Relaxed structures: Fe3GaSn2

One point defect at a time was put into Fe3GaSn2: Fe vacancy; Ga vacancy; Sn-on-Ga antisite. The perfect cell has 36 atoms. Its lattice was held, and the atoms relaxed.

Fe3GaSn2 (P6/mmm), spin-polarized, relaxed in PBEsol:
{"group": "P6/mmm", "cell": {"a": 5.062, "c": 4.414}, "sites": [["Fe", "3f", 0, 0.5, 0], ["Ga", "1a", 0, 0, 0], ["Sn", "2d", "1/3", "2/3", 0.5]]}

A neutral Fe vacancy in Fe3GaSn2 (P6/mmm), 36-atom cell, spin-polarized, relaxed in r2SCAN:
{"group": "Cmmm", "cell": {"a": 8.885, "b": 15.389, "c": 9.019}, "sites": [["Fe", "2d", 0, 0, 0.5], ["Fe", "4e", 0.25, 0.25, 0], ["Fe", "4f", 0.25, 0.25, 0.5], ["Fe", "4i", 0, 0.3353, 0], ["Fe", "4j", 0, 0.3335, 0.5], ["Fe", "8p", 0.2459, 0.4154, 0], ["Fe", "8q", 0.2499, 0.4175, 0.5], ["Ga", "2b", 0, 0.5, 0], ["Ga", "2c", 0, 0.5, 0.5], ["Ga", "4i", 0, 0.166, 0], ["Ga", "4j", 0, 0.1666, 0.5], ["Sn", "8o", 0.1632, 0, 0.2437], ["Sn", "16r", 0.1678, 0.3339, 0.2504]]}

A neutral Fe vacancy in Fe3GaSn2 (P6/mmm), 36-atom cell, spin-polarized, relaxed in PBEsol (doubtful):
{"group": "Cmmm", "cell": {"a": 8.768, "b": 15.187, "c": 8.828}, "sites": [["Fe", "2c", 0, 0.5, 0.5], ["Fe", "4e", 0.25, 0.25, 0], ["Fe", "4f", 0.25, 0.25, 0.5], ["Fe", "4i", 0, 0.1657, 0], ["Fe", "4j", 0, 0.1661, 0.5], ["Fe", "8p", 0.2456, 0.0837, 0], ["Fe", "8q", 0.2498, 0.0823, 0.5], ["Ga", "2a", 0, 0, 0], ["Ga", "2d", 0, 0, 0.5], ["Ga", "4i", 0, 0.3345, 0], ["Ga", "4j", 0, 0.3332, 0.5], ["Sn", "8o", 0.1638, 0.5, 0.2443], ["Sn", "16r", 0.1685, 0.1661, 0.251]]}

A neutral Ga vacancy in Fe3GaSn2 (P6/mmm), 36-atom cell, spin-polarized, relaxed in r2SCAN:
{"group": "P6/mmm", "cell": {"a": 8.885, "c": 9.019}, "sites": [["Fe", "3f", 0, 0.5, 0], ["Fe", "3g", 0, 0.5, 0.5], ["Fe", "6l", 0.1671, 0.3342, 0], ["Fe", "6m", 0.1669, 0.3338, 0.5], ["Ga", "1b", 0, 0, 0.5], ["Ga", "2c", "1/3", "2/3", 0], ["Ga", "2d", "1/3", "2/3", 0.5], ["Sn", "12n", 0, 0.3313, 0.25]]}

A neutral Ga vacancy in Fe3GaSn2 (P6/mmm), 36-atom cell, spin-polarized, relaxed in PBEsol (doubtful):
{"group": "P6/mmm", "cell": {"a": 8.768, "c": 8.828}, "sites": [["Fe", "3f", 0, 0.5, 0], ["Fe", "3g", 0, 0.5, 0.5], ["Fe", "6l", 0.1673, 0.3346, 0], ["Fe", "6m", 0.1667, 0.3334, 0.5], ["Ga", "1b", 0, 0, 0.5], ["Ga", "2c", "1/3", "2/3", 0], ["Ga", "2d", "1/3", "2/3", 0.5], ["Sn", "12n", 0, 0.3319, 0.2509]]}

A neutral Sn-on-Ga antisite in Fe3GaSn2 (P6/mmm), 36-atom cell, spin-polarized, relaxed in r2SCAN:
{"group": "P6/mmm", "cell": {"a": 8.885, "c": 9.019}, "sites": [["Fe", "3f", 0, 0.5, 0], ["Fe", "3g", 0, 0.5, 0.5], ["Fe", "6l", 0.1697, 0.3394, 0], ["Fe", "6m", 0.1666, 0.3332, 0.5], ["Ga", "1b", 0, 0, 0.5], ["Ga", "2c", "1/3", "2/3", 0], ["Ga", "2d", "1/3", "2/3", 0.5], ["Sn", "1a", 0, 0, 0], ["Sn", "12n", 0, 0.3341, 0.2506]]}

A neutral Sn-on-Ga antisite in Fe3GaSn2 (P6/mmm), 36-atom cell, spin-polarized, relaxed in PBEsol:
{"group": "P6/mmm", "cell": {"a": 8.768, "c": 8.828}, "sites": [["Fe", "3f", 0, 0.5, 0], ["Fe", "3g", 0, 0.5, 0.5], ["Fe", "6l", 0.1697, 0.3394, 0], ["Fe", "6m", 0.1665, 0.333, 0.5], ["Ga", "1b", 0, 0, 0.5], ["Ga", "2c", "1/3", "2/3", 0], ["Ga", "2d", "1/3", "2/3", 0.5], ["Sn", "1a", 0, 0, 0], ["Sn", "12n", 0, 0.3341, 0.2509]]}
